Relaxed structures: CuSbF6

One point defect at a time was put into CuSbF6: F vacancy; Cu-on-Sb antisite; Cu interstitial. The perfect cell has 32 atoms. Its lattice was held, and the atoms relaxed.

CuSbF6 (Fm-3m), spin-polarized, relaxed in r2SCAN (our DFT code):
{"group": "Fm-3m", "cell": {"a": 8.065}, "sites": [["Cu", "4a", 0, 0, 0], ["F", "24e", 0, 0, 0.2589], ["Sb", "4b", 0, 0, 0.5]]}

A neutral F vacancy in CuSbF6 (Fm-3m), 32-atom cell, spin-polarized, relaxed in r2SCAN (our DFT code):
{"group": "P4mm", "cell": {"a": 8.065, "c": 8.065}, "sites": [["Cu", "1a", 0, 0, 0.9965], ["Cu", "1b", 0.5, 0.5, 0.0339], ["Cu", "2c", 0, 0.5, 0.495], ["F", "1a", 0, 0, 0.2572], ["F", "1a", 0, 0, 0.7357], ["F", "1b", 0.5, 0.5, 0.294], ["F", "2c", 0, 0.5, 0.2345], ["F", "2c", 0, 0.5, 0.7572], ["F", "4e", 0, 0.2372, 0.4967], ["F", "4e", 0, 0.2595, 0.9961], ["F", "4f", 0.2401, 0.5, 0.4972], ["F", "4f", 0.2427, 0.5, 0.9952], ["Sb", "1a", 0, 0, 0.4964], ["Sb", "1b", 0.5, 0.5, 0.5352], ["Sb", "2c", 0, 0.5, 0.9961]]}

A neutral F vacancy in CuSbF6 (Fm-3m), 32-atom cell, spin-polarized, relaxed in PBEsol (our DFT code):
{"group": "P4mm", "cell": {"a": 8.052, "c": 8.052}, "sites": [["Cu", "1a", 0, 0, 0.9963], ["Cu", "1b", 0.5, 0.5, 0.0266], ["Cu", "2c", 0, 0.5, 0.4959], ["F", "1a", 0, 0, 0.2534], ["F", "1a", 0, 0, 0.7392], ["F", "1b", 0.5, 0.5, 0.2871], ["F", "2c", 0, 0.5, 0.2393], ["F", "2c", 0, 0.5, 0.7539], ["F", "4e", 0, 0.2403, 0.4963], ["F", "4e", 0, 0.255, 0.9967], ["F", "4f", 0.2392, 0.5, 0.5013], ["F", "4f", 0.2481, 0.5, 0.9944], ["Sb", "1a", 0, 0, 0.4962], ["Sb", "1b", 0.5, 0.5, 0.5297], ["Sb", "2c", 0, 0.5, 0.9966]]}

A neutral Cu-on-Sb antisite in CuSbF6 (Fm-3m), 32-atom cell, spin-polarized, relaxed in r2SCAN (our DFT code):
{"group": "Pm-3m", "cell": {"a": 8.065}, "sites": [["Cu", "1a", 0, 0, 0], ["Cu", "1b", 0.5, 0.5, 0.5], ["Cu", "3c", 0, 0.5, 0.5], ["F", "6e", 0, 0, 0.262], ["F", "6f", 0.2326, 0.5, 0.5], ["F", "12h", 0, 0.2346, 0.5], ["Sb", "3d", 0, 0, 0.5]]}

A neutral Cu-on-Sb antisite in CuSbF6 (Fm-3m), 32-atom cell, spin-polarized, relaxed in PBEsol (our DFT code) (doubtful):
{"group": "Pm-3m", "cell": {"a": 8.052}, "sites": [["Cu", "1a", 0, 0, 0], ["Cu", "1b", 0.5, 0.5, 0.5], ["Cu", "3c", 0, 0.5, 0.5], ["F", "6e", 0, 0, 0.258], ["F", "6f", 0.2358, 0.5, 0.5], ["F", "12h", 0, 0.2386, 0.5], ["Sb", "3d", 0, 0, 0.5]]}

A neutral Cu-on-Sb antisite in CuSbF6 (Fm-3m), 32-atom cell, spin-polarized, relaxed in LDA (SIESTA) (doubtful):
{"group": "Pm-3m", "cell": {"a": 7.945}, "sites": [["Cu", "1a", 0, 0, 0], ["Cu", "1b", 0.5, 0.5, 0.5], ["Cu", "3c", 0, 0.5, 0.5], ["F", "6e", 0, 0, 0.2514], ["F", "6f", 0.2425, 0.5, 0.5], ["F", "12h", 0, 0.2464, 0.5], ["Sb", "3d", 0, 0, 0.5]]}

A neutral Cu interstitial in CuSbF6 (Fm-3m), 32-atom cell, spin-polarized, relaxed in r2SCAN (our DFT code):
{"group": "P-43m", "cell": {"a": 8.065}, "sites": [["Cu", "1a", 0, 0, 0], ["Cu", "4e", 0.2518, 0.2518, 0.7482], ["F", "12i", 0.0034, 0.2388, 0.2388], ["F", "12i", 0.2467, 0.2467, 0.4954], ["Sb", "4e", 0.2502, 0.2502, 0.2502]]}

A neutral Cu interstitial in CuSbF6 (Fm-3m), 32-atom cell, spin-polarized, relaxed in PBEsol (our DFT code):
{"group": "P-43m", "cell": {"a": 8.052}, "sites": [["Cu", "1a", 0, 0, 0], ["Cu", "4e", 0.2511, 0.2511, 0.7489], ["F", "12i", 0.0009, 0.2385, 0.2385], ["F", "12i", 0.2469, 0.2469, 0.4991], ["Sb", "4e", 0.2508, 0.2508, 0.2508]]}
